Relaxed structures from a DFT study of these cases:
- Ni in place of one Mo atom 1.1 Å below the Si-terminated tetragonal MoSi2(112) surface
- Ni in place of one Mo atom 3.1 Å below the Si-terminated tetragonal MoSi2(112) surface
- Ni in place of one Mo atom 5.0 Å below the Si-terminated tetragonal MoSi2(112) surface

They can include metastable forms, forms that only their symmetry keeps from distorting, and reference structures, such as a clean host or a free molecule. Many lattices were held, and may come from another functional. Learned potentials proposed many of the starting structures, and made any amorphous part.

A slab (19 Mo, 1 Ni and 48 Si atoms), relaxed in rev-vdW-DF2 with the first 20 atoms held:
68
Lattice="9.0932 0 0 -4.5466 9.0856 0 0 0 24" pbc="T T F"
Si 2.273 3.452 5.5
Si 6.82 3.452 5.5
Si -2.273 7.995 5.5
Si 2.273 7.995 5.5
Si 0 2.289 6.172
Si 4.546 2.289 6.172
Si 0 6.832 6.172
Si 4.546 6.832 6.172
Mo 2.273 1.168 6.82
Mo 6.82 1.168 6.82
Mo -2.273 5.711 6.82
Mo 2.273 5.711 6.82
Si 0 0.047 7.468
Si 4.546 0.047 7.468
Si 0 4.59 7.468
Si 4.546 4.59 7.468
Si 2.273 3.426 8.141
Si 6.82 3.426 8.141
Si -2.273 7.969 8.141
Si 2.273 7.969 8.141
Mo 0.002 2.294 8.802
Mo 4.546 2.293 8.802
Mo 0.001 6.838 8.799
Mo 4.545 6.837 8.799
Si 2.273 1.164 9.404
Si 6.82 1.161 9.402
Si -2.274 5.707 9.389
Si 2.273 5.708 9.404
Si -0.001 0.005 10.096
Si 4.548 0.005 10.096
Si 0.003 4.549 10.095
Si 4.543 4.549 10.095
Mo 2.272 3.428 10.761
Mo 6.82 3.426 10.755
Mo -2.274 7.958 10.768
Mo 2.273 7.968 10.76
Si -0.002 2.301 11.428
Si 4.545 2.302 11.428
Si 0 6.841 11.425
Si 4.544 6.84 11.423
Si -2.275 5.675 12.002
Si 2.272 1.142 12.073
Si 6.818 1.141 12.086
Si 2.273 5.69 12.095
Mo 0.003 0.007 12.716
Mo 4.539 0.007 12.713
Mo -0.007 4.562 12.727
Mo 4.552 4.563 12.725
Si 2.271 3.407 13.316
Si 6.818 3.419 13.314
Si 2.271 7.963 13.348
Si -2.274 7.968 13.355
Si -0.008 2.282 14.163
Si 4.557 2.291 14.168
Si 0.008 6.813 14.155
Si 4.541 6.81 14.151
Ni -2.274 5.701 14.367
Mo 2.272 1.108 14.615
Mo 6.815 1.137 14.644
Mo 2.274 5.643 14.664
Si -0.051 4.576 15.349
Si -4.486 9.051 15.321
Si -0.038 9.061 15.313
Si 4.607 4.582 15.354
Si 2.293 3.303 15.789
Si 6.83 3.473 15.874
Si 2.333 7.921 15.856
Si -2.221 7.773 15.958

A slab (19 Mo, 1 Ni and 48 Si atoms), relaxed in rev-vdW-DF2 with the first 20 atoms held:
68
Lattice="9.0932 0 0 -4.5466 9.0856 0 0 0 24" pbc="T T F"
Si 2.273 3.452 5.5
Si 6.82 3.452 5.5
Si -2.273 7.995 5.5
Si 2.273 7.995 5.5
Si 0 2.289 6.172
Si 4.546 2.289 6.172
Si 0 6.832 6.172
Si 4.546 6.832 6.172
Mo 2.273 1.168 6.82
Mo 6.82 1.168 6.82
Mo -2.273 5.711 6.82
Mo 2.273 5.711 6.82
Si 0 0.047 7.468
Si 4.546 0.047 7.468
Si 0 4.59 7.468
Si 4.546 4.59 7.468
Si 2.273 3.426 8.141
Si 6.82 3.426 8.141
Si -2.273 7.969 8.141
Si 2.273 7.969 8.141
Mo 0.002 2.294 8.802
Mo 4.546 2.294 8.802
Mo 0.001 6.838 8.8
Mo 4.545 6.838 8.799
Si 2.273 1.164 9.403
Si 6.82 1.161 9.402
Si -2.274 5.707 9.389
Si 2.273 5.709 9.404
Si -0.001 0.004 10.094
Si 4.548 0.005 10.097
Si 0.002 4.55 10.096
Si 4.543 4.55 10.095
Mo 2.271 3.428 10.761
Mo 6.819 3.426 10.754
Mo -2.273 7.958 10.768
Mo 2.273 7.968 10.76
Si 0 2.302 11.426
Si 4.546 2.301 11.429
Si 0.001 6.841 11.425
Si 4.546 6.84 11.425
Si -2.274 5.675 12.002
Si 2.274 1.142 12.072
Si 6.818 1.14 12.085
Si 2.272 5.69 12.094
Mo 0.005 0.009 12.712
Mo 4.54 0.006 12.717
Mo -0.01 4.561 12.729
Mo 4.55 4.563 12.721
Si 2.278 3.406 13.313
Si 6.814 3.418 13.313
Si 2.278 7.963 13.347
Si -2.278 7.966 13.355
Si 0.008 6.811 14.15
Si -0.013 2.288 14.161
Si 4.552 2.285 14.171
Si 4.542 6.809 14.161
Ni -2.272 5.703 14.366
Mo 2.27 1.104 14.614
Mo 6.822 1.133 14.645
Mo 2.273 5.639 14.664
Si 4.587 4.558 15.347
Si -4.522 9.06 15.307
Si -0.073 9.051 15.323
Si -0.071 4.592 15.361
Si 2.215 3.298 15.785
Si 6.807 3.467 15.873
Si 2.169 7.915 15.853
Si -2.366 7.772 15.964

A slab (19 Mo, 1 Ni and 48 Si atoms), relaxed in rev-vdW-DF2 with the first 20 atoms held:
68
Lattice="9.0932 0 0 -4.5466 9.0856 0 0 0 24" pbc="T T F"
Si 2.273 3.452 5.5
Si 6.82 3.452 5.5
Si -2.273 7.995 5.5
Si 2.273 7.995 5.5
Si 0 2.289 6.172
Si 4.546 2.289 6.172
Si 0 6.832 6.172
Si 4.546 6.832 6.172
Mo 2.273 1.168 6.82
Mo 6.82 1.168 6.82
Mo -2.273 5.711 6.82
Mo 2.273 5.711 6.82
Si 0 0.047 7.468
Si 4.546 0.047 7.468
Si 0 4.59 7.468
Si 4.546 4.59 7.468
Si 2.273 3.426 8.141
Si 6.82 3.426 8.141
Si -2.273 7.969 8.141
Si 2.273 7.969 8.141
Mo 0.003 2.294 8.8
Mo 4.545 2.292 8.798
Mo -0.002 6.839 8.796
Mo 4.548 6.837 8.8
Si 2.275 1.163 9.407
Si 6.817 1.159 9.398
Si -2.272 5.709 9.387
Si 2.272 5.707 9.402
Si 0.003 0.01 10.102
Si 4.547 0.005 10.109
Si 4.545 4.547 10.105
Si 0.002 4.551 10.092
Mo 6.809 3.426 10.744
Mo 2.272 7.964 10.748
Mo 2.284 3.43 10.756
Mo -2.271 7.963 10.783
Si 0.002 2.303 11.422
Si 4.539 2.297 11.427
Si -0.003 6.844 11.428
Si 4.547 6.847 11.403
Si -2.274 5.68 11.986
Si 2.273 1.14 12.095
Si 6.822 1.137 12.076
Si 2.264 5.687 12.082
Mo -0.002 0.012 12.715
Mo 4.548 0.012 12.737
Mo -0.012 4.552 12.698
Mo 4.566 4.578 12.77
Si 2.245 3.416 13.312
Si 6.817 3.403 13.281
Si 2.289 7.964 13.318
Si -2.279 7.974 13.467
Si 4.554 6.836 14.041
Si -0.009 2.29 14.133
Si 4.581 2.251 14.13
Si -0.045 6.819 14.142
Ni -2.22 5.586 14.307
Mo 6.832 1.144 14.632
Mo 2.261 1.189 14.64
Mo 2.251 5.671 14.62
Si 0.005 4.606 15.319
Si 0.073 0.036 15.375
Si -0.181 9.057 15.386
Si 4.724 4.736 15.475
Si 2.605 3.368 15.744
Si 6.997 3.432 15.789
Si 2.011 7.946 15.77
Si 4.134 6.88 16.527

A slab (19 Mo, 1 Ni and 48 Si atoms), relaxed in rev-vdW-DF2 with the first 20 atoms held:
68
Lattice="9.0932 0 0 -4.5466 9.0856 0 0 0 24" pbc="T T F"
Si 2.273 3.452 5.5
Si 6.82 3.452 5.5
Si -2.273 7.995 5.5
Si 2.273 7.995 5.5
Si 0 2.289 6.172
Si 4.546 2.289 6.172
Si 0 6.832 6.172
Si 4.546 6.832 6.172
Mo 2.273 1.168 6.82
Mo 6.82 1.168 6.82
Mo -2.273 5.711 6.82
Mo 2.273 5.711 6.82
Si 0 0.047 7.468
Si 4.546 0.047 7.468
Si 0 4.59 7.468
Si 4.546 4.59 7.468
Si 2.273 3.426 8.141
Si 6.82 3.426 8.141
Si -2.273 7.969 8.141
Si 2.273 7.969 8.141
Mo 0.001 2.293 8.805
Mo 4.546 2.299 8.799
Mo -0.002 6.836 8.812
Mo 4.549 6.838 8.802
Si 2.276 1.16 9.411
Si 6.817 1.16 9.402
Si -2.273 5.703 9.405
Si 2.275 5.701 9.405
Si -0.001 0.001 10.066
Si 4.546 0.014 10.102
Si 0.002 4.548 10.102
Si 4.548 4.55 10.105
Mo 2.27 7.963 10.741
Mo 2.274 3.413 10.765
Mo 6.822 3.415 10.757
Mo -2.276 7.969 10.761
Si -0.001 2.305 11.422
Si 4.544 2.307 11.436
Si 0.006 6.84 11.438
Si 4.549 6.858 11.422
Si 2.234 1.129 12.103
Si 6.836 1.14 12.06
Si -2.264 5.686 12.084
Si 2.279 5.682 12.078
Ni 8.997 0.005 12.443
Mo 4.558 0.026 12.711
Mo 0.012 4.533 12.71
Mo 4.558 4.598 12.721
Si 2.273 3.397 13.34
Si 6.842 3.403 13.326
Si -2.236 7.961 13.313
Si 2.289 7.953 13.292
Si 4.566 2.288 14.152
Si 0.012 6.861 14.204
Si 0.022 2.413 14.348
Si 4.553 6.717 14.392
Mo 6.842 1.122 14.608
Mo -2.251 5.668 14.627
Mo 2.282 5.666 14.629
Mo 2.325 1.13 14.662
Si -4.545 9.081 14.922
Si 4.551 0.039 15.325
Si 4.553 4.489 15.331
Si 0.01 4.607 15.339
Si 6.793 3.344 15.846
Si -2.411 7.921 15.803
Si 2.167 7.919 15.802
Si 2.273 3.36 15.874

A slab (19 Mo, 1 Ni and 48 Si atoms), relaxed in rev-vdW-DF2 with the first 20 atoms held:
68
Lattice="9.0932 0 0 -4.5466 9.0856 0 0 0 24" pbc="T T F"
Si 2.273 3.452 5.5
Si 6.82 3.452 5.5
Si -2.273 7.995 5.5
Si 2.273 7.995 5.5
Si 0 2.289 6.172
Si 4.546 2.289 6.172
Si 0 6.832 6.172
Si 4.546 6.832 6.172
Mo 2.273 1.168 6.82
Mo 6.82 1.168 6.82
Mo -2.273 5.711 6.82
Mo 2.273 5.711 6.82
Si 0 0.047 7.468
Si 4.546 0.047 7.468
Si 0 4.59 7.468
Si 4.546 4.59 7.468
Si 2.273 3.426 8.141
Si 6.82 3.426 8.141
Si -2.273 7.969 8.141
Si 2.273 7.969 8.141
Mo -0.008 2.283 8.808
Mo 4.555 2.283 8.808
Mo -0.001 6.839 8.786
Mo 4.548 6.839 8.786
Si 2.273 1.165 9.4
Si 6.82 1.188 9.387
Si -2.273 5.708 9.411
Si 2.274 5.716 9.386
Si 0.002 4.563 10.086
Si 4.545 4.563 10.085
Si 0.012 9.081 10.104
Si 4.533 9.08 10.105
Mo 2.273 3.449 10.734
Mo 6.819 3.413 10.742
Ni 2.265 7.947 10.688
Mo -2.274 7.972 10.743
Si 0.004 2.303 11.44
Si 4.545 2.304 11.441
Si 0.011 6.873 11.428
Si 4.539 6.872 11.428
Si 2.274 1.148 12.061
Si 6.821 1.14 12.079
Si -2.273 5.691 12.078
Si 2.274 5.669 12.071
Mo 0.008 0.026 12.713
Mo 4.539 0.026 12.712
Mo 0.011 4.579 12.688
Mo 4.535 4.578 12.688
Si 2.274 3.41 13.306
Si 6.822 3.416 13.299
Si -2.272 7.943 13.318
Si 2.273 7.958 13.268
Si -0.011 2.302 14.198
Si 4.537 2.303 14.197
Si -0.012 6.851 14.222
Si 4.538 6.853 14.221
Mo 2.271 1.115 14.615
Mo 6.818 1.119 14.62
Mo -2.276 5.653 14.636
Mo 2.271 5.674 14.605
Si 4.519 0.014 15.317
Si 9.054 0.012 15.317
Si -0.029 4.559 15.299
Si 4.502 4.558 15.299
Si 2.124 3.343 15.8
Si 6.659 3.328 15.785
Si -2.424 7.881 15.819
Si 2.134 7.88 15.795
